Relaxed surfaces of Sc5Ir19P12 (P-62m)

Miller indices refer to the conventional cell with roughly a = 12.6 Å, c = 3.9 Å. A slab's termination, or an adsorbate's site, needn't be the most stable one. Unless it was free, the lattice is the bulk crystal's, which may come from another functional.

A (22-41) slab (76 Ir, 48 P and 20 Sc atoms), relaxed in RPBE with the first 72 atoms held:
144
Lattice="14.9199 0 0 -1.2312 14.869 0 0 0 23.8511" pbc="T T F"
P 1.934 2.1 6.191
P 8.496 9.229 6.433
P 13.51 11.718 6.355
P 10.564 14.431 6.355
P 11.457 6.495 6.63
P 5.528 11.954 6.63
Ir 6.867 7.459 6.668
Ir 4.274 2.599 6.872
Ir 2.237 4.474 6.872
Ir 9.615 4.751 6.903
Ir 4.939 5.365 6.915
Ir 3.942 9.974 6.903
Sc 13.513 14.679 6.884
Ir 2.876 0.169 6.974
Ir -0.069 2.881 6.974
P 7.4 5.28 7.025
P 4.651 7.81 7.025
Sc 11.521 9.448 7.049
Sc 8.465 12.262 7.049
Ir 12.348 1.679 7.125
Ir 0.654 12.444 7.125
Ir 11.515 12.508 7.107
Ir 9.841 0.43 7.188
Ir 13.784 7.123 7.174
Ir -0.384 9.843 7.188
Ir 5.961 14.325 7.174
P 5.192 0.523 7.329
P 0.092 5.218 7.329
Sc 7.359 2.413 7.384
Sc 1.798 7.533 7.384
Ir 9.527 7.426 7.55
Ir 6.615 10.107 7.55
P 10.294 2.744 7.585
Ir 12.426 4.618 7.562
P 1.885 10.485 7.585
Ir 3.576 12.764 7.562
P 3.976 4.319 8.668
P 13.969 1.829 8.813
Ir 9.029 9.808 8.815
P 0.67 14.072 8.813
P 13.513 8.958 8.959
P 10.662 11.581 8.96
P 7.812 14.206 8.959
Sc 2.008 2.181 9.14
Ir 11.763 6.978 9.102
Ir 5.983 12.299 9.102
Ir 6.517 4.858 9.177
Ir 4.303 6.895 9.177
Sc 13.621 11.875 9.34
Sc 10.711 14.554 9.34
Ir 5.099 2.452 9.43
Ir 2.023 5.284 9.43
Ir 7.025 7.63 9.354
Ir 9.29 1.906 9.541
Ir 14.413 4.1 9.502
Ir 1.133 9.416 9.541
Ir 2.897 14.702 9.502
Ir 11.951 2.787 9.635
Ir 1.791 12.14 9.635
Ir 0 0 9.684
Sc 9.536 4.956 9.684
Sc 4.152 9.913 9.684
Ir 7.1 0.151 9.85
Ir -0.435 7.088 9.85
P 9.807 7.88 9.923
P 7.044 10.424 9.923
Ir 11.559 9.63 9.988
Ir 8.643 12.314 9.988
P 7.412 2.969 10.15
P 2.347 7.632 10.15
P 12.428 5.148 10.215
P 4.105 12.81 10.215
P 6.039 6.56 11.074
Ir 11.246 12.216 11.097
P 3.997 1.462 11.28
P 1.127 4.103 11.28
P 11.104 1.645 11.468
Ir 13.857 9.247 11.545
P 0.723 11.202 11.468
P 12.824 13.93 11.524
Ir 8.072 14.572 11.545
Sc 4.111 4.466 11.59
Ir 8.533 7.081 11.619
Ir 6.352 9.089 11.619
Ir 9.034 9.813 11.7
Ir 6.244 2.049 11.928
Sc 14.098 1.998 11.885
Ir 11.358 4.206 11.949
Ir 7.072 4.7 11.922
Ir 1.526 6.391 11.928
Ir 4.1 7.436 11.922
Ir 3.254 11.666 11.949
Sc 0.828 14.214 11.885
Ir 13.994 5.057 12.109
Ir 3.885 14.364 12.109
Ir 9.127 2.577 12.189
Sc 11.52 7.26 12.231
Ir 1.815 9.308 12.189
Sc 6.284 12.08 12.231
Ir 2.211 2.402 12.329
P 11.884 10.247 12.42
P 9.231 12.689 12.42
Ir 13.663 11.883 12.464
Ir 10.715 14.597 12.464
P 7.453 0.181 12.726
P 9.461 5.236 12.68
P -0.435 7.443 12.726
P 4.437 9.861 12.68
P 8.249 8.96 13.736
Ir 11.122 12.081 13.834
Ir 11.323 2.079 13.89
P 6.074 3.631 13.896
P 3.117 6.353 13.896
Sc 6.2 6.735 13.943
Ir 1.138 11.456 13.89
Ir 13.081 14.209 13.874
P 1.238 1.345 14.145
Sc 4.282 1.401 14.143
Sc 1.042 4.383 14.143
Ir 10.669 9.372 14.086
Ir 8.459 11.406 14.086
P 13.224 4.109 14.192
Ir 3.889 4.224 14.161
P 3.004 13.518 14.192
Ir 9.286 6.968 14.295
Ir 6.178 9.83 14.295
Ir 7.413 1.705 14.425
Ir 8.242 4.412 14.396
Ir 13.353 6.477 14.444
Ir 1.088 7.529 14.425
Ir 3.716 8.578 14.396
Ir 5.353 13.842 14.444
Sc 13.71 9.563 14.463
Sc 8.399 14.453 14.463
Ir 14.027 2.028 14.607
Ir 11.068 4.84 14.57
Ir 3.91 11.43 14.57
Ir 0.863 14.146 14.607
P 12.382 0.224 14.871
P -0.799 12.358 14.871
P 9.457 2.577 15.127
P 11.455 7.489 15.138
P 1.787 9.637 15.127
P 6.518 12.034 15.138

A (22-41) slab (76 Ir, 48 P and 20 Sc atoms), relaxed in RPBE with the first 72 atoms held:
144
Lattice="14.9199 0 0 -1.2312 14.869 0 0 0 23.8511" pbc="T T F"
P 11.493 7.474 6.227
P 6.5 12.07 6.227
P 9.481 2.539 6.26
P 1.748 9.658 6.26
P 12.426 0.162 6.456
P -0.864 12.397 6.456
Ir 14.042 2.031 6.746
Ir 11.11 4.829 6.749
Ir 3.896 11.471 6.749
Ir 0.865 14.162 6.746
Ir 7.408 1.68 6.9
Ir 13.388 6.468 6.917
Ir 1.063 7.521 6.9
Sc 13.697 9.574 6.877
Ir 5.341 13.876 6.917
Sc 8.411 14.44 6.877
Ir 8.308 4.398 6.967
Ir 3.698 8.643 6.967
Ir 4.108 4.462 7.071
Ir 9.33 6.953 7.064
Ir 6.159 9.872 7.064
P 13.259 4.099 7.171
Ir 10.709 9.39 7.224
Ir 8.474 11.447 7.224
P 2.99 13.552 7.171
P 1.205 1.309 7.282
Sc 4.162 1.521 7.264
Sc 1.173 4.273 7.264
Ir 11.373 2.02 7.411
Sc 6.3 6.843 7.392
Ir 1.075 11.501 7.411
Ir 11.171 12.134 7.363
P 6.155 3.607 7.463
P 3.087 6.432 7.463
P 8.271 8.984 7.537
Ir 13.106 14.236 7.527
P 7.412 0.196 8.668
P 9.488 5.224 8.733
P -0.416 7.403 8.668
P 4.423 9.887 8.733
Ir 13.635 11.885 8.895
Ir 10.72 14.569 8.895
Ir 9.176 2.406 9.033
Ir 1.641 9.343 9.033
P 11.883 10.136 8.96
P 9.12 12.679 8.96
Ir 2.076 2.255 9.199
Ir 14.027 5.042 9.248
Sc 11.612 7.212 9.199
Sc 6.229 12.168 9.199
Ir 3.868 14.395 9.248
Ir 11.367 4.161 9.342
Ir 3.209 11.671 9.342
Ir 6.204 2.089 9.381
Ir 1.569 6.355 9.381
Sc 14.018 1.94 9.543
Ir 7.175 4.707 9.453
Ir 4.099 7.539 9.453
Ir 9.101 9.885 9.529
Sc 0.777 14.13 9.543
Sc 4.084 4.437 9.743
Ir 8.593 7.113 9.706
Ir 6.38 9.15 9.706
Ir 13.84 9.233 9.781
Ir 8.059 14.554 9.781
P 11.12 1.592 9.924
P 0.669 11.213 9.924
P 12.738 13.836 9.923
P 3.978 1.459 10.07
P 1.125 4.085 10.07
Ir 11.106 12.063 10.068
P 6.053 6.575 10.215
P 12.399 5.101 11.133
P 4.061 12.777 11.133
P 7.404 2.99 11.199
P 2.369 7.625 11.199
Ir 7.015 0.219 11.438
Ir -0.361 7.009 11.438
Ir 11.594 9.65 11.372
Ir 8.66 12.351 11.372
P 9.773 7.83 11.463
P 6.997 10.386 11.463
Ir 0.016 0.017 11.638
Ir 11.95 2.766 11.689
Ir 1.771 12.138 11.689
Ir 9.29 1.91 11.829
Ir 5.086 2.481 11.848
Sc 9.471 4.943 11.811
Ir 2.053 5.273 11.848
Ir 1.137 9.416 11.829
Sc 4.144 9.847 11.811
Ir 14.399 4.179 11.886
Ir 2.977 14.695 11.886
Ir 7.046 7.654 11.99
Ir 6.54 4.894 12.144
Ir 4.338 6.922 12.144
Sc 13.643 11.853 12.087
Sc 10.687 14.575 12.087
Ir 11.764 6.977 12.177
Ir 5.982 12.3 12.177
Sc 1.987 2.159 12.309
P 13.506 8.808 12.402
Ir 9.007 9.783 12.439
P 10.645 11.562 12.442
P 7.663 14.186 12.402
P 13.951 1.839 12.528
P 0.681 14.055 12.528
P 3.896 4.232 12.794
P 10.24 2.729 13.815
Ir 12.392 4.617 13.784
Ir 9.551 7.44 13.813
Ir 6.627 10.132 13.813
P 1.874 10.43 13.815
Ir 3.579 12.731 13.784
Sc 7.309 2.389 13.955
Sc 1.778 7.481 13.955
Ir 9.819 0.407 14.148
P 5.173 0.458 14.065
P 0.03 5.193 14.065
Ir -0.404 9.819 14.148
Ir 12.307 1.689 14.221
Ir 13.747 7.119 14.151
Ir 0.668 12.405 14.221
Ir 5.96 14.287 14.151
P 7.377 5.284 14.329
P 4.657 7.788 14.329
Sc 11.53 9.475 14.297
Sc 8.491 12.272 14.297
Ir 11.507 12.499 14.285
Ir 2.855 0.145 14.382
Ir -0.091 2.857 14.382
Ir 4.962 5.389 14.405
Sc 13.5 14.664 14.44
Ir 4.261 2.546 14.453
Ir 2.185 4.457 14.453
Ir 9.595 4.755 14.487
Ir 3.947 9.954 14.487
P 11.455 6.495 14.739
Ir 6.884 7.478 14.681
P 5.527 11.951 14.739
P 8.512 9.245 14.907
P 13.509 11.7 14.999
P 10.545 14.428 14.999
P 1.901 2.065 15.197

A (22-41) slab with CO added as an adsorbate (1 C, 76 Ir, 1 O, 48 P and 20 Sc atoms), relaxed in RPBE with the first 72 atoms held:
146
Lattice="14.9199 0 0 -1.2312 14.869 0 0 0 23.8511" pbc="T T F"
P 11.493 7.474 6.227
P 6.5 12.07 6.227
P 9.481 2.539 6.26
P 1.748 9.658 6.26
P 12.426 0.162 6.456
P -0.864 12.397 6.456
Ir 14.042 2.031 6.746
Ir 11.11 4.829 6.749
Ir 3.896 11.471 6.749
Ir 0.865 14.162 6.746
Ir 7.408 1.68 6.9
Ir 13.388 6.468 6.917
Ir 1.063 7.521 6.9
Sc 13.697 9.574 6.877
Ir 5.341 13.876 6.917
Sc 8.411 14.44 6.877
Ir 8.308 4.398 6.967
Ir 3.698 8.643 6.967
Ir 4.108 4.462 7.071
Ir 9.33 6.953 7.064
Ir 6.159 9.872 7.064
P 13.259 4.099 7.171
Ir 10.709 9.39 7.224
Ir 8.474 11.447 7.224
P 2.99 13.552 7.171
P 1.205 1.309 7.282
Sc 4.162 1.521 7.264
Sc 1.173 4.273 7.264
Ir 11.373 2.02 7.411
Sc 6.3 6.843 7.392
Ir 1.075 11.501 7.411
Ir 11.171 12.134 7.363
P 6.155 3.607 7.463
P 3.087 6.432 7.463
P 8.271 8.984 7.537
Ir 13.106 14.236 7.527
P 7.412 0.196 8.668
P 9.488 5.224 8.733
P -0.416 7.403 8.668
P 4.423 9.887 8.733
Ir 13.635 11.885 8.895
Ir 10.72 14.569 8.895
Ir 9.176 2.406 9.033
Ir 1.641 9.343 9.033
P 11.883 10.136 8.96
P 9.12 12.679 8.96
Ir 2.076 2.255 9.199
Ir 14.027 5.042 9.248
Sc 11.612 7.212 9.199
Sc 6.229 12.168 9.199
Ir 3.868 14.395 9.248
Ir 11.367 4.161 9.342
Ir 3.209 11.671 9.342
Ir 6.204 2.089 9.381
Ir 1.569 6.355 9.381
Sc 14.018 1.94 9.543
Ir 7.175 4.707 9.453
Ir 4.099 7.539 9.453
Ir 9.101 9.885 9.529
Sc 0.777 14.13 9.543
Sc 4.084 4.437 9.743
Ir 8.593 7.113 9.706
Ir 6.38 9.15 9.706
Ir 13.84 9.233 9.781
Ir 8.059 14.554 9.781
P 11.12 1.592 9.924
P 0.669 11.213 9.924
P 12.738 13.836 9.923
P 3.978 1.459 10.07
P 1.125 4.085 10.07
Ir 11.106 12.063 10.068
P 6.053 6.575 10.215
P 12.397 5.104 11.134
P 4.063 12.776 11.134
P 7.407 2.98 11.196
P 2.359 7.628 11.196
Ir 7.017 0.217 11.441
Ir -0.363 7.011 11.441
Ir 11.595 9.652 11.373
Ir 8.662 12.352 11.373
P 9.771 7.831 11.456
P 6.998 10.383 11.456
Ir 0.018 0.02 11.636
Ir 11.953 2.765 11.687
Ir 1.77 12.141 11.687
Ir 9.295 1.909 11.83
Ir 5.086 2.48 11.845
Sc 9.474 4.932 11.784
Ir 2.052 5.274 11.845
Ir 1.135 9.421 11.83
Sc 4.134 9.849 11.784
Ir 14.398 4.184 11.889
Ir 2.982 14.694 11.889
Ir 7.05 7.658 12.037
Ir 6.537 4.887 12.136
Ir 4.331 6.918 12.136
Sc 13.647 11.854 12.09
Sc 10.688 14.579 12.09
Ir 11.757 6.978 12.18
Ir 5.984 12.292 12.18
Sc 1.987 2.159 12.302
P 13.502 8.81 12.405
Ir 9.017 9.794 12.431
P 10.657 11.576 12.435
P 7.666 14.183 12.405
P 13.952 1.84 12.527
P 0.683 14.056 12.527
P 3.892 4.228 12.794
P 10.244 2.729 13.82
Ir 12.385 4.619 13.784
Ir 9.529 7.443 13.806
Ir 6.632 10.111 13.806
P 1.875 10.434 13.82
Ir 3.581 12.724 13.784
Sc 7.307 2.384 13.956
Sc 1.773 7.479 13.956
Ir 9.82 0.408 14.149
P 5.174 0.458 14.066
P 0.029 5.194 14.066
Ir -0.403 9.82 14.149
Ir 12.309 1.691 14.223
P 7.395 5.296 14.241
Ir 13.748 7.122 14.151
P 4.668 7.807 14.241
Ir 0.67 12.406 14.223
Ir 5.963 14.289 14.151
Sc 11.529 9.488 14.31
Sc 8.504 12.273 14.31
Ir 11.515 12.508 14.281
Ir 2.854 0.145 14.381
Ir -0.091 2.857 14.381
Ir 4.959 5.386 14.393
Sc 13.501 14.665 14.438
Ir 4.261 2.543 14.453
Ir 2.183 4.456 14.453
Ir 9.589 4.762 14.466
Ir 3.954 9.95 14.466
P 11.455 6.509 14.728
P 5.542 11.953 14.728
Ir 6.907 7.502 14.849
P 8.604 9.346 14.833
P 13.51 11.7 15.002
P 10.546 14.43 15.002
P 1.902 2.066 15.194
C 6.816 7.404 16.732
O 6.76 7.343 17.892

A (22-41) slab with CO added as an adsorbate (1 C, 76 Ir, 1 O, 48 P and 20 Sc atoms), relaxed in RPBE with the first 72 atoms held:
146
Lattice="14.9199 0 0 -1.2312 14.869 0 0 0 23.8511" pbc="T T F"
P 11.493 7.474 6.227
P 6.5 12.07 6.227
P 9.481 2.539 6.26
P 1.748 9.658 6.26
P 12.426 0.162 6.456
P -0.864 12.397 6.456
Ir 14.042 2.031 6.746
Ir 11.11 4.829 6.749
Ir 3.896 11.471 6.749
Ir 0.865 14.162 6.746
Ir 7.408 1.68 6.9
Ir 13.388 6.468 6.917
Ir 1.063 7.521 6.9
Sc 13.697 9.574 6.877
Ir 5.341 13.876 6.917
Sc 8.411 14.44 6.877
Ir 8.308 4.398 6.967
Ir 3.698 8.643 6.967
Ir 4.108 4.462 7.071
Ir 9.33 6.953 7.064
Ir 6.159 9.872 7.064
P 13.259 4.099 7.171
Ir 10.709 9.39 7.224
Ir 8.474 11.447 7.224
P 2.99 13.552 7.171
P 1.205 1.309 7.282
Sc 4.162 1.521 7.264
Sc 1.173 4.273 7.264
Ir 11.373 2.02 7.411
Sc 6.3 6.843 7.392
Ir 1.075 11.501 7.411
Ir 11.171 12.134 7.363
P 6.155 3.607 7.463
P 3.087 6.432 7.463
P 8.271 8.984 7.537
Ir 13.106 14.236 7.527
P 7.412 0.196 8.668
P 9.488 5.224 8.733
P -0.416 7.403 8.668
P 4.423 9.887 8.733
Ir 13.635 11.885 8.895
Ir 10.72 14.569 8.895
Ir 9.176 2.406 9.033
Ir 1.641 9.343 9.033
P 11.883 10.136 8.96
P 9.12 12.679 8.96
Ir 2.076 2.255 9.199
Ir 14.027 5.042 9.248
Sc 11.612 7.212 9.199
Sc 6.229 12.168 9.199
Ir 3.868 14.395 9.248
Ir 11.367 4.161 9.342
Ir 3.209 11.671 9.342
Ir 6.204 2.089 9.381
Ir 1.569 6.355 9.381
Sc 14.018 1.94 9.543
Ir 7.175 4.707 9.453
Ir 4.099 7.539 9.453
Ir 9.101 9.885 9.529
Sc 0.777 14.13 9.543
Sc 4.084 4.437 9.743
Ir 8.593 7.113 9.706
Ir 6.38 9.15 9.706
Ir 13.84 9.233 9.781
Ir 8.059 14.554 9.781
P 11.12 1.592 9.924
P 0.669 11.213 9.924
P 12.738 13.836 9.923
P 3.978 1.459 10.07
P 1.125 4.085 10.07
Ir 11.106 12.063 10.068
P 6.053 6.575 10.215
P 12.405 5.103 11.13
P 4.067 12.766 11.145
P 7.41 3.018 11.198
P 2.332 7.641 11.193
Ir 7.029 0.14 11.377
Ir 11.583 9.654 11.37
Ir 8.667 12.362 11.382
Ir -0.337 7.013 11.48
P 9.764 7.838 11.462
P 6.988 10.37 11.477
Ir 0.015 0.029 11.636
Ir 11.96 2.778 11.693
Ir 1.751 12.138 11.678
Ir 9.294 1.92 11.812
Sc 9.459 4.956 11.802
Ir 1.104 9.437 11.822
Sc 4.113 9.854 11.784
Ir 2.94 14.673 11.847
Ir 5.184 2.382 11.916
Ir 14.411 4.214 11.921
Ir 2.093 5.222 11.851
Ir 7.028 7.651 11.989
Ir 4.304 6.934 12.135
Sc 13.63 11.867 12.082
Sc 10.691 14.585 12.081
Ir 6.448 4.897 12.168
Ir 11.755 6.979 12.165
Ir 5.996 12.293 12.185
Sc 2.004 2.157 12.28
P 13.496 8.826 12.392
Ir 8.999 9.79 12.442
P 10.64 11.571 12.446
P 7.666 14.195 12.422
P 13.978 1.864 12.539
P 0.672 14.051 12.513
P 4 4.245 12.711
Ir 3.579 12.699 13.732
P 10.286 2.767 13.789
Ir 12.376 4.65 13.783
Ir 9.541 7.443 13.807
Ir 6.632 10.155 13.849
P 1.861 10.449 13.801
P 5.193 0.655 13.915
Sc 7.454 2.407 13.936
Sc 1.712 7.524 13.944
Ir 9.836 0.443 14.139
Ir -0.426 9.843 14.148
Ir 5.913 14.342 14.122
Ir 12.341 1.701 14.221
P -0.062 5.246 14.169
Ir 13.67 7.177 14.161
P 4.749 7.906 14.198
Ir 0.656 12.415 14.215
Ir 2.915 0.1 14.344
P 7.31 5.285 14.329
Sc 11.508 9.506 14.311
Sc 8.49 12.314 14.305
Ir 11.497 12.515 14.288
Ir 4.015 2.627 14.415
Ir 0.003 2.892 14.379
Sc 13.504 14.662 14.43
Ir 9.554 4.766 14.48
Ir 4.789 5.464 14.493
Ir 3.94 9.981 14.464
Ir 2.128 4.707 14.576
Ir 6.909 7.491 14.723
P 5.526 12.005 14.737
P 11.415 6.505 14.772
P 8.528 9.263 14.902
P 13.497 11.72 15.009
P 10.557 14.453 15.008
P 1.893 1.951 15.212
C 3.451 5.448 16.018
O 3.302 5.717 17.167

A (22-41) slab with CO added as an adsorbate (1 C, 76 Ir, 1 O, 48 P and 20 Sc atoms), relaxed in RPBE with the first 72 atoms held:
146
Lattice="14.9199 0 0 -1.2312 14.869 0 0 0 23.8511" pbc="T T F"
P 1.934 2.1 6.191
P 8.496 9.229 6.433
P 13.51 11.718 6.355
P 10.564 14.431 6.355
P 11.457 6.495 6.63
P 5.528 11.954 6.63
Ir 6.867 7.459 6.668
Ir 4.274 2.599 6.872
Ir 2.237 4.474 6.872
Ir 9.615 4.751 6.903
Ir 4.939 5.365 6.915
Ir 3.942 9.974 6.903
Sc 13.513 14.679 6.884
Ir 2.876 0.169 6.974
Ir -0.069 2.881 6.974
P 7.4 5.28 7.025
P 4.651 7.81 7.025
Sc 11.521 9.448 7.049
Sc 8.465 12.262 7.049
Ir 12.348 1.679 7.125
Ir 0.654 12.444 7.125
Ir 11.515 12.508 7.107
Ir 9.841 0.43 7.188
Ir 13.784 7.123 7.174
Ir -0.384 9.843 7.188
Ir 5.961 14.325 7.174
P 5.192 0.523 7.329
P 0.092 5.218 7.329
Sc 7.359 2.413 7.384
Sc 1.798 7.533 7.384
Ir 9.527 7.426 7.55
Ir 6.615 10.107 7.55
P 10.294 2.744 7.585
Ir 12.426 4.618 7.562
P 1.885 10.485 7.585
Ir 3.576 12.764 7.562
P 3.976 4.319 8.668
P 13.969 1.829 8.813
Ir 9.029 9.808 8.815
P 0.67 14.072 8.813
P 13.513 8.958 8.959
P 10.662 11.581 8.96
P 7.812 14.206 8.959
Sc 2.008 2.181 9.14
Ir 11.763 6.978 9.102
Ir 5.983 12.299 9.102
Ir 6.517 4.858 9.177
Ir 4.303 6.895 9.177
Sc 13.621 11.875 9.34
Sc 10.711 14.554 9.34
Ir 5.099 2.452 9.43
Ir 2.023 5.284 9.43
Ir 7.025 7.63 9.354
Ir 9.29 1.906 9.541
Ir 14.413 4.1 9.502
Ir 1.133 9.416 9.541
Ir 2.897 14.702 9.502
Ir 11.951 2.787 9.635
Ir 1.791 12.14 9.635
Ir 0 0 9.684
Sc 9.536 4.956 9.684
Sc 4.152 9.913 9.684
Ir 7.1 0.151 9.85
Ir -0.435 7.088 9.85
P 9.807 7.88 9.923
P 7.044 10.424 9.923
Ir 11.559 9.63 9.988
Ir 8.643 12.314 9.988
P 7.412 2.969 10.15
P 2.347 7.632 10.15
P 12.428 5.148 10.215
P 4.105 12.81 10.215
P 6.049 6.564 11.074
P 4.006 1.466 11.282
P 1.137 4.113 11.28
Ir 11.148 12.11 11.254
P 11.116 1.633 11.482
Ir 13.892 9.256 11.526
P 0.706 11.212 11.473
P 12.78 13.891 11.512
Ir 8.079 14.621 11.521
Sc 4.124 4.476 11.59
Ir 8.545 7.092 11.62
Ir 6.4 9.094 11.632
Ir 9.105 9.828 11.728
Sc 14.133 2.008 11.872
Ir 6.245 2.064 11.931
Ir 11.371 4.215 11.948
Ir 7.084 4.709 11.92
Ir 1.551 6.398 11.937
Ir 4.121 7.455 11.913
Sc 0.833 14.243 11.873
Ir 3.267 11.667 11.952
Ir 14.01 5.085 12.098
Ir 3.904 14.366 12.104
Ir 9.142 2.606 12.18
Sc 11.541 7.224 12.231
Ir 1.83 9.322 12.178
Sc 6.268 12.101 12.222
Ir 2.23 2.422 12.326
P 11.921 10.167 12.388
P 9.158 12.738 12.381
Ir 13.632 11.874 12.491
Ir 10.696 14.569 12.521
P 7.453 0.193 12.722
P 9.47 5.243 12.676
P -0.402 7.458 12.729
P 4.464 9.871 12.662
P 8.255 8.998 13.75
Ir 11.341 2.106 13.878
P 6.086 3.657 13.903
P 3.149 6.371 13.9
Sc 6.212 6.737 13.944
Ir 1.119 11.481 13.855
Ir 13.109 14.254 13.855
Sc 1.063 4.433 14.149
Ir 10.711 9.355 14.084
Ir 8.522 11.43 14.07
P 1.293 1.411 14.175
Sc 4.331 1.422 14.155
P 13.244 4.145 14.177
Ir 3.896 4.234 14.157
Ir 11.205 12.083 14.181
P 3.036 13.562 14.229
Ir 9.27 7.001 14.292
Ir 6.189 9.937 14.278
Ir 7.429 1.728 14.414
Ir 8.262 4.43 14.397
Ir 1.129 7.572 14.424
Ir 3.773 8.589 14.387
Ir 5.371 13.841 14.443
Ir 13.398 6.501 14.453
Sc 13.733 9.554 14.458
Sc 8.367 14.494 14.457
Ir 14.065 2.07 14.585
Ir 11.089 4.902 14.555
Ir 3.852 11.438 14.592
Ir 0.886 14.193 14.582
P 12.445 0.313 14.904
P -0.738 12.441 14.891
P 9.473 2.589 15.129
P 11.473 7.465 15.144
P 1.86 9.696 15.106
P 6.599 12.091 15.139
C 11.022 11.949 16.005
O 10.93 11.87 17.165

A (22-41) slab (76 Ir, 48 P and 20 Sc atoms), relaxed in RPBE with the first 72 atoms held:
144
Lattice="14.9199 0 0 -1.2312 14.869 0 0 0 23.8511" pbc="T T F"
P 1.934 2.1 6.191
P 8.496 9.229 6.433
P 13.51 11.718 6.355
P 10.564 14.431 6.355
P 11.457 6.495 6.63
P 5.528 11.954 6.63
Ir 6.867 7.459 6.668
Ir 4.274 2.599 6.872
Ir 2.237 4.474 6.872
Ir 9.615 4.751 6.903
Ir 4.939 5.365 6.915
Ir 3.942 9.974 6.903
Sc 13.513 14.679 6.884
Ir 2.876 0.169 6.974
Ir -0.069 2.881 6.974
P 7.4 5.28 7.025
P 4.651 7.81 7.025
Sc 11.521 9.448 7.049
Sc 8.465 12.262 7.049
Ir 12.348 1.679 7.125
Ir 0.654 12.444 7.125
Ir 11.515 12.508 7.107
Ir 9.841 0.43 7.188
Ir 13.784 7.123 7.174
Ir -0.384 9.843 7.188
Ir 5.961 14.325 7.174
P 5.192 0.523 7.329
P 0.092 5.218 7.329
Sc 7.359 2.413 7.384
Sc 1.798 7.533 7.384
Ir 9.527 7.426 7.55
Ir 6.615 10.107 7.55
P 10.294 2.744 7.585
Ir 12.426 4.618 7.562
P 1.885 10.485 7.585
Ir 3.576 12.764 7.562
P 3.976 4.319 8.668
P 13.969 1.829 8.813
Ir 9.029 9.808 8.815
P 0.67 14.072 8.813
P 13.513 8.958 8.959
P 10.662 11.581 8.96
P 7.812 14.206 8.959
Sc 2.008 2.181 9.14
Ir 11.763 6.978 9.102
Ir 5.983 12.299 9.102
Ir 6.517 4.858 9.177
Ir 4.303 6.895 9.177
Sc 13.621 11.875 9.34
Sc 10.711 14.554 9.34
Ir 5.099 2.452 9.43
Ir 2.023 5.284 9.43
Ir 7.025 7.63 9.354
Ir 9.29 1.906 9.541
Ir 14.413 4.1 9.502
Ir 1.133 9.416 9.541
Ir 2.897 14.702 9.502
Ir 11.951 2.787 9.635
Ir 1.791 12.14 9.635
Ir 0 0 9.684
Sc 9.536 4.956 9.684
Sc 4.152 9.913 9.684
Ir 7.1 0.151 9.85
Ir -0.435 7.088 9.85
P 9.807 7.88 9.923
P 7.044 10.424 9.923
Ir 11.559 9.63 9.988
Ir 8.643 12.314 9.988
P 7.412 2.969 10.15
P 2.347 7.632 10.15
P 12.428 5.148 10.215
P 4.105 12.81 10.215
P 6.031 6.579 11.078
Ir 11.199 12.149 11.189
P 3.993 1.448 11.285
P 1.145 4.108 11.274
P 11.083 1.634 11.474
P 0.752 11.223 11.46
P 12.773 13.91 11.492
Ir 8.068 14.619 11.519
Sc 4.097 4.48 11.575
Ir 8.566 6.974 11.62
Ir 6.496 9.063 11.662
Ir 13.72 9.219 11.654
Sc 14.154 1.996 11.846
Ir 9.345 9.593 11.785
Ir 6.224 2.038 11.925
Ir 7.007 4.691 11.931
Ir 1.537 6.415 11.934
Ir 4.098 7.508 11.894
Sc 0.818 14.196 11.891
Ir 11.427 4.172 11.968
Ir 3.251 11.616 11.954
Ir 14.03 5.101 12.087
Ir 3.881 14.327 12.111
Ir 9.131 2.661 12.166
Ir 1.696 9.294 12.223
Sc 6.31 12.101 12.193
Ir 2.217 2.41 12.341
Sc 11.472 7.184 12.342
Ir 13.713 11.942 12.337
P 9.202 12.743 12.362
P 11.685 10.107 12.466
Ir 10.682 14.601 12.51
P 7.434 0.158 12.707
P 9.454 5.131 12.695
P 4.523 9.865 12.654
P -0.403 7.446 12.772
P 8.207 8.978 13.764
Ir 13.073 14.282 13.833
Ir 11.281 2.126 13.93
P 6.03 3.608 13.895
P 3.124 6.372 13.893
Ir 1.005 11.451 13.927
P 13.118 4.098 14.041
Sc 6.175 6.711 13.95
Ir 8.714 11.375 14.046
P 1.187 1.315 14.111
Ir 3.849 4.227 14.137
Sc 1.014 4.357 14.137
Ir 11.586 11.745 14.065
Sc 4.247 1.376 14.151
Ir 9.01 6.947 14.346
Ir 10.665 9.16 14.306
Ir 6.198 10.058 14.266
P 3.01 13.529 14.256
Ir 7.379 1.67 14.408
Ir 8.203 4.359 14.416
Ir 3.788 8.586 14.374
Ir 5.371 13.774 14.42
Ir 11.022 5.023 14.54
Ir 13.43 6.447 14.494
Ir 1.136 7.561 14.461
Sc 13.59 9.619 14.481
Sc 8.379 14.498 14.455
Ir 14 2.081 14.583
Ir 3.76 11.4 14.613
Ir 0.855 14.151 14.597
P -0.953 12.378 14.815
P 12.362 0.267 14.894
P 1.881 9.696 15.121
P 6.789 12.141 15.096
P 9.387 2.51 15.174
P 11.441 7.269 15.291
